Relaxed structures from a DFT study of Bi on Al's site in InAl7N8 (Cm)

They can include metastable forms and reference structures, such as a clean host or a free molecule. Learned potentials proposed many of the starting structures, and made any amorphous part.

A periodic cell (Al27BiIn4N32), relaxed in HSE06:
64
Lattice="-5.0701 6.3149 5.4776 5.0701 6.3149 -5.4776 -5.1002 6.3149 -5.4806" pbc="T T T"
Al 0.085 10.996 -8.222
N -0.743 9.498 -7.444
Bi -2.439 12.631 -7.39
Al -2.646 9.413 -7.331
N -0.044 12.63 -7.256
Al -2.646 15.848 -7.332
Al -0.036 6.315 -5.459
N -3.173 9.485 -5.474
In -0.004 9.491 -5.494
N 2.098 9.516 -5.51
N -3.173 15.775 -5.474
N 1.918 6.315 -5.442
Al -5.124 9.466 -5.447
Al -5.124 15.794 -5.447
N -3.091 12.63 -5.283
Al -2.545 7.897 -4.576
Al 2.516 7.95 -4.576
N -0.691 7.792 -4.533
N -5.742 10.919 -4.459
Al -2.56 11.033 -4.475
N -0.668 11.171 -4.471
Al -2.56 14.227 -4.475
N -5.742 14.34 -4.459
N -5.763 7.995 -4.448
N -5.763 17.265 -4.448
N 1.729 4.495 -2.87
N 1.728 8.137 -2.871
N -3.099 4.663 -2.772
Al -0.128 4.706 -2.767
Al -0.128 7.925 -2.767
N -3.099 7.967 -2.772
Al -4.985 7.948 -2.745
Al -5.107 11.028 -2.72
N -3.198 11.028 -2.685
Al -0.02 11.078 -2.72
Al -5.107 14.232 -2.72
N -3.198 14.232 -2.685
N -0.733 6.315 -1.99
N -5.813 9.447 -1.966
N -0.731 12.63 -1.954
Al -2.491 3.145 -1.832
N -0.604 3.121 -1.802
Al -2.714 6.315 -1.84
Al -2.491 9.486 -1.832
N -0.604 9.509 -1.802
Al -7.59 12.63 -1.83
N -5.669 12.63 -1.829
Al -2.617 12.63 -1.822
In -0.092 6.315 -0.011
N -2.972 9.43 -0.032
In -5.074 9.454 -0.017
N -8.082 12.63 -0.011
In -0.015 12.63 -0.004
Al -4.964 6.315 0.099
N -3.044 6.315 0.088
Al -7.615 11.048 0.902
Al -2.554 10.995 0.902
N -5.761 11.153 0.945
Al -2.509 4.726 0.974
N -5.738 7.773 1.007
Al -2.509 7.904 0.974
N -3.177 4.794 2.764
N -3.176 7.837 2.764
Al -5.09 7.867 2.758

A periodic cell (Al27BiIn4N32, charge -1, net moment 1 μB), relaxed in HSE06:
64
Lattice="-5.0701 6.3149 5.4776 5.0701 6.3149 -5.4776 -5.1002 6.3149 -5.4806" pbc="T T T"
Al 0.033 11.019 -8.207
N -0.762 9.497 -7.436
Bi -2.634 12.63 -7.406
Al -2.659 9.423 -7.331
Al -2.658 15.836 -7.331
N -3.032 6.315 -5.478
Al -0.048 6.315 -5.452
In 5.034 6.315 -5.473
N -3.18 9.495 -5.471
In -0.003 9.483 -5.487
N 2.096 9.533 -5.505
N -3.18 15.765 -5.471
N 1.906 6.315 -5.443
Al -5.129 9.484 -5.437
Al -5.129 15.775 -5.437
N -3.058 12.63 -5.099
Al -2.572 7.9 -4.566
Al 2.516 7.956 -4.58
N -0.718 7.787 -4.532
N -5.769 8.009 -4.457
N -5.75 10.937 -4.456
N -5.75 14.322 -4.456
N -5.769 17.251 -4.457
Al -2.557 11.026 -4.429
N -0.665 11.149 -4.444
Al -2.557 14.234 -4.429
N 1.688 4.443 -2.927
N 1.688 8.187 -2.927
N -3.14 4.647 -2.779
Al -0.162 4.718 -2.757
Al -0.162 7.912 -2.757
N -3.14 7.983 -2.779
Al -5.037 7.926 -2.729
Al -5.116 11.027 -2.716
Al -0.022 11.068 -2.703
Al -5.116 14.233 -2.716
N -3.213 11.005 -2.64
N -3.213 14.255 -2.64
N -0.844 6.315 -1.989
N -5.832 9.447 -1.958
N -0.743 12.63 -1.953
N -0.618 3.127 -1.786
Al -2.507 3.163 -1.819
Al -2.835 6.315 -1.815
Al -2.507 9.466 -1.819
N -0.618 9.502 -1.786
Al -7.598 12.63 -1.815
N -5.679 12.63 -1.817
Al -2.633 12.63 -1.828
N -5.037 6.315 -1.749
In -0.03 6.315 -0.044
N -2.973 9.412 -0.027
In -5.073 9.461 -0.009
Al -5.003 6.315 0.12
N -3.075 6.315 0.136
Al -7.641 11.044 0.912
Al -2.554 10.989 0.898
N -5.788 11.158 0.945
Al -2.516 4.739 0.991
N -5.735 7.795 1.034
Al -2.516 7.891 0.99
N -3.182 4.796 2.791
N -3.182 7.834 2.791
Al -5.092 7.877 2.775

A periodic cell (Al27BiIn4N32, charge -2), relaxed in HSE06:
64
Lattice="-5.0701 6.3149 5.4776 5.0701 6.3149 -5.4776 -5.1002 6.3149 -5.4806" pbc="T T T"
Al 0.003 11.029 -8.203
N -0.758 9.488 -7.434
Bi -2.833 12.63 -7.352
Al -2.649 9.424 -7.338
Al -2.649 15.836 -7.338
N -3.028 6.315 -5.476
Al -0.041 6.315 -5.451
In 5.04 6.315 -5.471
N -3.171 9.5 -5.474
In 0.009 9.475 -5.486
N 2.105 9.547 -5.515
N -3.171 15.759 -5.474
N 1.914 6.315 -5.446
Al -5.121 9.495 -5.441
Al -5.12 15.764 -5.441
N -3.041 12.63 -4.976
Al -2.568 7.903 -4.561
Al 2.525 7.966 -4.585
N -0.714 7.784 -4.534
N -5.766 8.014 -4.469
N -5.741 10.948 -4.46
N -5.741 14.311 -4.46
N -5.766 17.246 -4.469
Al -2.54 11.022 -4.406
N -0.648 11.138 -4.439
Al -2.54 14.238 -4.406
N 1.684 4.373 -2.977
N 1.684 8.257 -2.977
N -3.173 4.617 -2.803
N -3.173 8.013 -2.803
Al -0.153 4.751 -2.741
Al -5.067 7.916 -2.725
Al -0.153 7.879 -2.741
Al -5.103 11.026 -2.722
Al -0.007 11.06 -2.7
Al -5.103 14.233 -2.722
N -3.205 10.997 -2.616
N -3.205 14.262 -2.616
N -0.984 6.315 -2.014
N -5.828 9.457 -1.957
N -0.73 12.63 -1.955
N -0.613 3.133 -1.787
Al -2.504 3.179 -1.824
N -4.951 6.315 -1.753
Al -2.904 6.315 -1.831
Al -2.504 9.45 -1.824
N -0.613 9.497 -1.786
Al -7.586 12.63 -1.808
N -5.667 12.63 -1.82
Al -2.622 12.63 -1.833
In -0.015 6.315 -0.099
N -2.965 9.398 -0.037
In -5.061 9.469 -0.009
Al -5.012 6.315 0.114
N -3.085 6.315 0.157
Al -7.638 11.041 0.917
Al -2.545 10.979 0.892
N -5.784 11.16 0.944
Al -2.509 4.746 0.991
N -5.718 7.807 1.039
Al -2.509 7.884 0.991
N -3.169 4.806 2.798
N -3.169 7.824 2.798
Al -5.077 7.885 2.777

A periodic cell (Al27BiIn4N32, charge -4), relaxed in HSE06:
64
Lattice="-5.0701 6.3149 5.4776 5.0701 6.3149 -5.4776 -5.1002 6.3149 -5.4806" pbc="T T T"
Al -0.05 11.032 -8.145
N -0.693 9.404 -7.432
Al -2.612 9.478 -7.311
Bi -2.688 12.182 -7.344
Al -2.647 15.813 -7.326
N -3.04 6.298 -5.463
In 5.03 6.314 -5.46
In 0.037 9.465 -5.467
N 2.132 9.533 -5.498
N -3.169 15.784 -5.451
Al -0.022 6.307 -5.447
N -3.193 9.409 -5.428
Al -5.116 9.479 -5.426
Al -5.116 15.753 -5.437
N -3.047 12.708 -4.901
Al -2.567 7.871 -4.55
N -0.718 7.768 -4.543
Al 2.506 7.926 -4.498
Al -2.53 11.037 -4.523
N -5.716 14.285 -4.47
N -5.75 17.229 -4.46
N -5.775 8.003 -4.442
N -5.728 10.941 -4.447
N -0.626 11.138 -4.429
Al -2.507 14.289 -4.398
N 1.589 4.111 -3.203
N 1.61 8.408 -3.007
N -3.181 4.641 -2.769
Al -0.108 7.9 -2.757
N -3.167 7.992 -2.804
Al -0.095 4.761 -2.729
Al -5.069 7.919 -2.702
Al -5.076 11.01 -2.719
N -3.179 10.991 -2.663
Al 0.034 11.041 -2.695
Al -5.055 14.196 -2.736
N -3.166 14.285 -2.602
N -0.945 6.352 -2.005
N -0.697 12.633 -1.962
Al -2.485 9.447 -1.874
N -5.807 9.46 -1.922
Al -2.595 12.628 -1.877
N -0.61 3.139 -1.765
Al -2.493 3.194 -1.798
Al -2.888 6.331 -1.804
N -0.614 9.511 -1.774
Al -7.556 12.632 -1.783
N -5.635 12.606 -1.814
N -4.936 6.35 -1.716
In 0.062 6.28 -0.124
N -2.922 9.352 -0.108
In -5.008 9.499 0.037
N -3.145 12.616 -0.008
Al -4.998 6.322 0.137
N -3.07 6.303 0.184
Al -2.53 10.958 0.841
Al -7.652 11.048 0.943
Al -2.496 4.728 1.02
Al -2.484 7.885 1.007
N -5.81 11.18 0.954
N -5.682 7.828 1.06
N -3.133 4.83 2.829
N -3.123 7.807 2.829
Al -5.023 7.912 2.796

A periodic cell (Al27BiIn4N32, charge -3, net moment 1 μB), relaxed in HSE06:
64
Lattice="-5.0701 6.3149 5.4776 5.0701 6.3149 -5.4776 -5.1002 6.3149 -5.4806" pbc="T T T"
Al 0.004 10.998 -8.191
N -0.746 9.467 -7.403
Bi -2.774 12.984 -7.418
Al -2.645 9.439 -7.306
Al -2.64 15.847 -7.344
N 2.128 9.58 -5.587
N -3.04 6.311 -5.467
N 1.909 6.324 -5.464
In 5.028 6.3 -5.462
N -3.185 15.786 -5.466
Al -0.039 6.31 -5.444
In 0.039 9.439 -5.445
Al -5.124 9.491 -5.443
N -3.179 9.467 -5.447
Al -5.128 15.763 -5.433
N -3.061 12.556 -4.983
Al 2.532 7.993 -4.634
N -0.743 7.755 -4.517
Al -2.589 7.884 -4.531
N -5.76 8.014 -4.473
N -5.739 10.951 -4.466
Al -2.549 14.196 -4.474
N -5.779 17.238 -4.451
Al -2.533 10.977 -4.405
N -0.639 11.109 -4.423
N -5.743 14.308 -4.448
N 1.599 8.511 -3.162
N 1.686 4.372 -2.909
N -3.174 4.614 -2.822
N -3.194 7.982 -2.765
Al -0.122 4.739 -2.744
Al -5.118 7.886 -2.695
Al -0.122 7.866 -2.726
Al -5.089 11.036 -2.731
Al 0.011 11.031 -2.687
Al -5.095 14.229 -2.715
N -3.195 14.244 -2.657
N -3.197 10.977 -2.608
N -0.975 6.271 -1.995
N -5.808 9.489 -1.962
N -0.725 12.614 -1.952
Al -2.492 3.171 -1.875
N -0.609 3.117 -1.796
Al -2.91 6.284 -1.813
Al -2.518 9.436 -1.791
N -0.633 9.483 -1.763
Al -7.579 12.646 -1.793
N -5.66 12.632 -1.813
Al -2.618 12.617 -1.847
N -4.972 6.26 -1.735
In 0.01 6.329 -0.109
In -5.07 9.449 -0.007
N -2.975 9.417 0.002
Al -5.023 6.288 0.121
N -3.093 6.321 0.169
Al -7.636 11.041 0.912
N -5.778 11.149 0.945
Al -2.507 4.743 0.991
N -5.722 7.783 1.043
Al -2.512 7.89 1.009
Al -2.565 11.012 0.965
N -3.156 4.846 2.81
N -3.163 7.83 2.814
Al -5.069 7.873 2.781

A periodic cell (Al27BiIn4N32, charge +2), relaxed in DD-RSH-CAM:
64
Lattice="-5.0701 6.3149 5.4776 5.0701 6.3149 -5.4776 -5.1002 6.3149 -5.4806" pbc="T T T"
Al 0.037 10.969 -8.243
N -0.742 9.487 -7.436
Al -2.616 9.387 -7.291
Bi -2.519 12.63 -7.308
N -0.425 12.63 -7.285
N -3.169 9.477 -5.457
In -0.011 9.48 -5.487
N 2.092 9.492 -5.484
N -3.169 15.783 -5.457
Al -0.045 6.316 -5.448
N 1.917 6.315 -5.441
Al -5.125 9.471 -5.446
Al -5.125 15.789 -5.446
N -3.073 12.63 -5.312
Al 2.552 7.922 -4.612
N -0.677 7.79 -4.49
Al -2.544 7.881 -4.546
N -5.755 7.994 -4.467
N -5.76 10.916 -4.451
Al -2.547 10.998 -4.458
N -0.676 11.165 -4.471
N -5.76 14.345 -4.451
Al -2.547 14.263 -4.458
N -5.755 17.267 -4.467
N 1.833 4.623 -2.795
Al -5.033 7.977 -2.766
N 1.833 8.008 -2.795
N -3.151 4.72 -2.725
Al -0.115 4.72 -2.744
N -3.151 7.912 -2.725
Al -0.115 7.911 -2.744
Al -5.112 11.035 -2.713
N -3.2 11.025 -2.69
Al -0.032 11.079 -2.717
Al -5.112 14.226 -2.713
N -3.2 14.236 -2.69
N -0.672 6.316 -1.957
N -5.812 9.459 -1.958
N -0.733 12.63 -1.956
N -0.594 3.146 -1.812
Al -2.503 3.157 -1.82
Al -2.587 6.316 -1.836
Al -2.503 9.474 -1.819
N -0.594 9.485 -1.812
Al -7.686 9.559 -1.814
Al -7.591 12.631 -1.832
N -5.672 12.63 -1.82
Al -2.614 12.63 -1.825
N -3.109 6.315 0.029
In -0.114 6.316 0.045
In -5.081 9.466 -0.009
N -2.978 9.454 -0.006
N -8.057 12.63 -0.006
Al -5.022 6.316 0.121
Al -2.518 11.024 0.866
Al -7.614 11.065 0.932
Al -2.53 4.721 0.966
N -5.747 7.781 1.007
Al -2.531 7.91 0.966
N -5.747 11.156 0.988
N -3.186 4.771 2.759
Al -5.102 7.867 2.761
N -3.186 7.86 2.759
In -5.055 6.316 5.46

A periodic cell (Al27BiIn4N32, charge +1, net moment 1 μB), relaxed in DD-RSH-CAM:
64
Lattice="-5.0701 6.3149 5.4776 5.0701 6.3149 -5.4776 -5.1002 6.3149 -5.4806" pbc="T T T"
Al 0.054 10.986 -8.236
N -0.737 9.489 -7.445
Al -2.624 9.391 -7.318
Bi -2.499 12.63 -7.35
N -0.295 12.63 -7.274
Al -0.039 6.315 -5.456
Al -5.123 9.47 -5.451
N -3.167 9.48 -5.469
In -0.006 9.483 -5.495
N 2.097 9.506 -5.504
Al -5.123 15.79 -5.451
N -3.167 15.781 -5.469
N 1.921 6.315 -5.445
N -3.072 12.63 -5.276
Al -2.545 7.886 -4.562
Al 2.54 7.942 -4.601
N -0.685 7.79 -4.512
N -5.754 7.997 -4.464
N -5.752 10.919 -4.46
Al -2.547 11.015 -4.466
N -0.666 11.167 -4.474
Al -2.547 14.245 -4.466
N -5.752 14.341 -4.46
N -5.754 17.263 -4.464
N 1.784 4.526 -2.852
N 1.784 8.104 -2.852
Al -0.109 4.706 -2.764
Al -0.109 7.925 -2.764
Al -5.016 7.96 -2.758
N -3.129 4.707 -2.746
N -3.129 7.924 -2.746
Al -5.106 11.031 -2.722
N -3.196 11.021 -2.689
Al -0.024 11.08 -2.723
Al -5.106 14.229 -2.722
N -3.196 14.239 -2.689
N -0.674 6.315 -1.98
N -5.807 9.456 -1.967
N -0.731 12.63 -1.961
N -0.599 3.134 -1.813
Al -2.497 3.156 -1.83
Al -2.6 6.315 -1.846
Al -2.497 9.475 -1.83
N -0.599 9.496 -1.813
Al -7.695 9.554 -1.84
Al -7.587 12.63 -1.836
N -5.667 12.63 -1.829
Al -2.614 12.63 -1.828
N -3.081 6.315 0.035
In -0.086 6.315 0.021
N -2.973 9.439 -0.027
In -5.076 9.462 -0.017
N -8.067 12.63 -0.014
Al -5.001 6.315 0.101
Al -2.53 11.004 0.876
Al -7.615 11.059 0.915
Al -2.52 4.726 0.961
N -5.736 7.778 1.004
Al -2.52 7.904 0.961
N -5.755 11.156 0.965
N -3.179 4.788 2.755
N -3.179 7.842 2.755
Al -5.094 7.865 2.755
In -5.069 6.315 5.462

A periodic cell (Al27BiIn4N32), relaxed in DD-RSH-CAM:
64
Lattice="-5.0701 6.3149 5.4776 5.0701 6.3149 -5.4776 -5.1002 6.3149 -5.4806" pbc="T T T"
Al 0.085 10.997 -8.222
N -0.741 9.497 -7.446
Bi -2.443 12.631 -7.393
Al -2.645 9.412 -7.333
N -0.041 12.63 -7.254
Al -2.646 15.849 -7.334
Al -0.039 6.315 -5.458
In 5.053 6.315 -5.479
N -3.172 9.485 -5.474
In -0.007 9.491 -5.493
N 2.099 9.515 -5.51
N -3.172 15.775 -5.475
N 1.917 6.315 -5.441
Al -5.125 9.466 -5.446
Al -5.126 15.794 -5.446
N -3.09 12.63 -5.29
Al -2.544 7.896 -4.574
Al 2.517 7.953 -4.575
N -0.693 7.79 -4.531
N -5.744 10.918 -4.458
Al -2.557 11.036 -4.476
N -0.666 11.174 -4.469
Al -2.558 14.224 -4.476
N -5.744 14.342 -4.458
N -5.762 7.998 -4.447
N -5.762 17.262 -4.447
N 1.728 4.494 -2.868
N 1.727 8.137 -2.869
N -3.1 4.663 -2.772
Al -0.128 4.705 -2.769
Al -0.128 7.926 -2.769
N -3.1 7.967 -2.772
Al -4.985 7.948 -2.744
Al -5.107 11.027 -2.721
N -3.197 11.029 -2.687
Al -0.021 11.079 -2.72
Al -5.107 14.233 -2.721
N -3.197 14.231 -2.687
N -0.729 6.315 -1.992
N -5.812 9.448 -1.968
N -0.731 12.63 -1.955
Al -2.492 3.144 -1.832
N -0.606 3.121 -1.803
Al -2.714 6.315 -1.841
Al -2.492 9.486 -1.831
N -0.606 9.51 -1.802
Al -7.591 12.63 -1.83
N -5.67 12.63 -1.83
Al -2.615 12.63 -1.822
In -0.097 6.315 -0.008
N -2.971 9.431 -0.032
In -5.077 9.454 -0.016
N -8.081 12.63 -0.01
Al -4.961 6.315 0.099
N -3.041 6.315 0.089
Al -7.614 11.049 0.904
Al -2.553 10.992 0.903
N -5.762 11.155 0.947
Al -2.508 4.725 0.973
N -5.736 7.771 1.008
Al -2.508 7.905 0.973
N -3.176 4.794 2.764
N -3.176 7.837 2.765
Al -5.091 7.866 2.758

A periodic cell (Al27BiIn4N32, charge -1, net moment 1 μB), relaxed in DD-RSH-CAM:
64
Lattice="-5.0701 6.3149 5.4776 5.0701 6.3149 -5.4776 -5.1002 6.3149 -5.4806" pbc="T T T"
Al 0.037 11.019 -8.205
N -0.763 9.498 -7.438
Bi -2.65 12.63 -7.417
Al -2.66 9.419 -7.33
Al -2.66 15.841 -7.33
N -3.033 6.315 -5.478
Al -0.054 6.315 -5.451
In 5.032 6.315 -5.468
N -3.181 9.496 -5.468
In -0.01 9.486 -5.487
N 2.093 9.532 -5.504
N -3.181 15.763 -5.468
N 1.904 6.315 -5.441
Al -5.132 9.483 -5.437
Al -5.132 15.777 -5.437
N -3.059 12.63 -5.09
Al -2.569 7.899 -4.566
Al 2.517 7.959 -4.579
N -0.718 7.788 -4.533
N -5.769 8.011 -4.454
N -5.748 10.935 -4.454
N -5.748 14.324 -4.454
N -5.769 17.248 -4.454
Al -2.551 11.029 -4.426
N -0.66 11.154 -4.441
Al -2.551 14.231 -4.426
N 1.684 4.435 -2.93
N 1.684 8.195 -2.93
N -3.138 4.643 -2.781
Al -0.164 4.718 -2.76
Al -0.164 7.911 -2.76
N -3.138 7.986 -2.781
Al -5.034 7.925 -2.727
Al -5.115 11.023 -2.716
Al -0.022 11.071 -2.701
Al -5.115 14.236 -2.716
N -3.211 11.008 -2.639
N -3.211 14.251 -2.639
N -0.844 6.315 -1.993
N -5.833 9.447 -1.96
N -0.741 12.63 -1.949
N -0.62 3.128 -1.79
Al -2.508 3.162 -1.817
Al -2.837 6.315 -1.821
Al -2.508 9.468 -1.817
N -0.62 9.502 -1.79
Al -7.599 12.63 -1.814
N -5.68 12.63 -1.821
Al -2.63 12.63 -1.822
N -5.022 6.315 -1.748
In -0.033 6.315 -0.046
N -2.977 9.412 -0.026
In -5.08 9.459 -0.01
Al -4.994 6.315 0.118
N -3.067 6.315 0.136
Al -7.639 11.045 0.911
Al -2.553 10.986 0.899
N -5.788 11.157 0.945
Al -2.511 4.738 0.987
N -5.73 7.79 1.037
Al -2.511 7.892 0.987
N -3.181 4.797 2.787
N -3.181 7.833 2.787
Al -5.092 7.874 2.777

A periodic cell (Al27BiIn4N32, charge -2), relaxed in DD-RSH-CAM:
64
Lattice="-5.0701 6.3149 5.4776 5.0701 6.3149 -5.4776 -5.1002 6.3149 -5.4806" pbc="T T T"
Al 0.013 11.026 -8.2
N -0.757 9.486 -7.436
Al -2.648 9.42 -7.339
Bi -2.814 12.63 -7.348
Al -2.648 15.839 -7.34
N -3.03 6.315 -5.478
Al -0.045 6.315 -5.45
In 5.037 6.315 -5.468
N -3.174 9.503 -5.475
In 0.002 9.481 -5.486
N 2.102 9.549 -5.515
N -3.174 15.757 -5.475
N 1.913 6.315 -5.441
Al -5.124 9.491 -5.439
Al -5.124 15.769 -5.439
N -3.053 12.63 -4.969
Al -2.566 7.904 -4.565
Al 2.525 7.972 -4.585
N -0.714 7.785 -4.534
N -5.767 8.013 -4.463
N -5.742 10.942 -4.458
N -5.742 14.317 -4.458
N -5.767 17.246 -4.463
Al -2.538 11.029 -4.403
N -0.646 11.145 -4.437
Al -2.538 14.231 -4.403
N 1.684 4.369 -2.978
N 1.684 8.26 -2.978
N -3.166 4.612 -2.808
N -3.166 8.017 -2.808
Al -0.152 4.75 -2.746
Al -5.057 7.919 -2.723
Al -0.152 7.88 -2.746
Al -5.102 11.026 -2.723
Al -0.009 11.063 -2.699
Al -5.102 14.234 -2.723
N -3.203 10.999 -2.615
N -3.203 14.26 -2.615
N -0.987 6.315 -2.018
N -5.827 9.459 -1.959
N -0.731 12.63 -1.953
N -0.614 3.134 -1.789
Al -2.505 3.177 -1.822
N -4.938 6.315 -1.757
Al -2.909 6.315 -1.837
Al -2.505 9.453 -1.822
N -0.614 9.496 -1.789
Al -7.589 12.63 -1.809
N -5.67 12.63 -1.82
Al -2.623 12.63 -1.826
In -0.029 6.315 -0.093
N -2.968 9.396 -0.037
In -5.068 9.464 -0.008
Al -5.005 6.315 0.108
N -3.082 6.315 0.159
Al -7.636 11.041 0.912
Al -2.546 10.972 0.893
N -5.784 11.16 0.943
Al -2.507 4.746 0.988
N -5.716 7.8 1.041
Al -2.507 7.883 0.988
N -3.171 4.805 2.796
N -3.171 7.824 2.796
Al -5.079 7.881 2.778

A periodic cell (Al27BiIn4N32, charge -3, net moment 1 μB), relaxed in DD-RSH-CAM:
64
Lattice="-5.0701 6.3149 5.4776 5.0701 6.3149 -5.4776 -5.1002 6.3149 -5.4806" pbc="T T T"
Al 0.009 10.998 -8.191
N -0.745 9.468 -7.406
Bi -2.777 12.982 -7.413
Al -2.645 9.437 -7.31
Al -2.64 15.848 -7.347
N 2.128 9.578 -5.586
N -3.039 6.311 -5.467
N 1.908 6.324 -5.463
In 5.026 6.3 -5.459
N -3.184 15.786 -5.465
Al -0.043 6.31 -5.444
In 0.036 9.442 -5.445
Al -5.125 9.49 -5.442
N -3.178 9.468 -5.448
Al -5.129 15.763 -5.432
N -3.066 12.557 -4.979
Al 2.532 7.996 -4.631
N -0.742 7.755 -4.517
Al -2.586 7.884 -4.533
N -5.761 8.017 -4.472
N -5.74 10.947 -4.464
Al -2.547 14.191 -4.471
Al -2.533 10.984 -4.403
N -0.639 11.115 -4.422
N -5.745 14.312 -4.446
N -5.778 17.236 -4.449
N 1.6 8.505 -3.159
N 1.683 4.367 -2.913
N -3.172 4.612 -2.821
N -3.19 7.984 -2.767
Al -0.123 4.738 -2.747
Al -5.111 7.888 -2.697
Al -0.124 7.869 -2.73
Al -5.089 11.034 -2.731
Al 0.009 11.035 -2.688
Al -5.096 14.23 -2.715
N -3.195 14.244 -2.655
N -3.197 10.978 -2.608
N -0.972 6.272 -1.996
N -5.807 9.488 -1.964
N -0.725 12.615 -1.952
Al -2.494 3.169 -1.872
N -0.611 3.117 -1.797
Al -2.906 6.285 -1.815
Al -2.517 9.438 -1.792
N -0.634 9.485 -1.765
Al -7.583 12.644 -1.794
N -5.663 12.632 -1.814
Al -2.618 12.617 -1.845
N -4.961 6.261 -1.737
In 0.004 6.328 -0.103
In -5.074 9.449 -0.006
N -2.975 9.415 -0.001
Al -5.017 6.289 0.119
N -3.089 6.321 0.169
Al -7.635 11.042 0.913
N -5.78 11.151 0.946
Al -2.506 4.742 0.989
N -5.721 7.779 1.044
Al -2.512 7.89 1.008
Al -2.564 11.006 0.965
N -3.157 4.845 2.809
N -3.164 7.828 2.813
Al -5.07 7.872 2.781

A periodic cell (Al27BiIn4N32, charge -4), relaxed in DD-RSH-CAM:
64
Lattice="-5.0701 6.3149 5.4776 5.0701 6.3149 -5.4776 -5.1002 6.3149 -5.4806" pbc="T T T"
Al -0.042 11.031 -8.148
N -0.691 9.406 -7.434
Al -2.612 9.47 -7.313
Bi -2.696 12.179 -7.341
Al -2.648 15.817 -7.331
N -3.038 6.297 -5.463
In 5.028 6.315 -5.457
In 0.035 9.466 -5.465
N 2.132 9.536 -5.502
N -3.168 15.783 -5.451
Al -0.026 6.307 -5.447
N -3.191 9.407 -5.426
Al -5.116 9.479 -5.425
Al -5.117 15.755 -5.436
N -3.051 12.705 -4.901
N -0.719 7.767 -4.542
Al -2.565 7.87 -4.548
Al 2.506 7.934 -4.499
Al -2.53 11.041 -4.518
N -5.718 14.29 -4.467
N -5.751 17.228 -4.459
N -5.775 8.006 -4.44
N -5.73 10.937 -4.445
N -0.625 11.142 -4.428
Al -2.508 14.28 -4.398
N 1.589 4.112 -3.2
N 1.608 8.415 -3.012
N -3.176 4.639 -2.771
Al -0.107 7.904 -2.76
N -3.163 7.994 -2.802
Al -0.097 4.757 -2.733
Al -5.062 7.92 -2.701
Al -5.077 11.01 -2.719
N -3.18 10.991 -2.659
Al 0.032 11.044 -2.696
Al -5.055 14.199 -2.736
N -3.166 14.283 -2.603
N -0.94 6.353 -2.006
N -0.699 12.632 -1.96
Al -2.485 9.448 -1.87
N -5.806 9.46 -1.925
Al -2.596 12.628 -1.874
N -0.611 3.136 -1.766
Al -2.492 3.19 -1.799
Al -2.883 6.331 -1.807
N -0.615 9.513 -1.775
Al -7.56 12.631 -1.784
N -5.639 12.607 -1.815
N -4.926 6.349 -1.719
In 0.055 6.282 -0.116
N -2.922 9.354 -0.106
In -5.011 9.496 0.038
N -3.146 12.616 -0.005
Al -4.993 6.322 0.134
N -3.067 6.304 0.183
Al -2.531 10.955 0.846
Al -7.648 11.048 0.941
Al -2.496 4.728 1.018
Al -2.483 7.885 1.004
N -5.809 11.18 0.954
N -5.682 7.822 1.061
N -3.135 4.832 2.827
N -3.125 7.806 2.827
Al -5.025 7.908 2.794
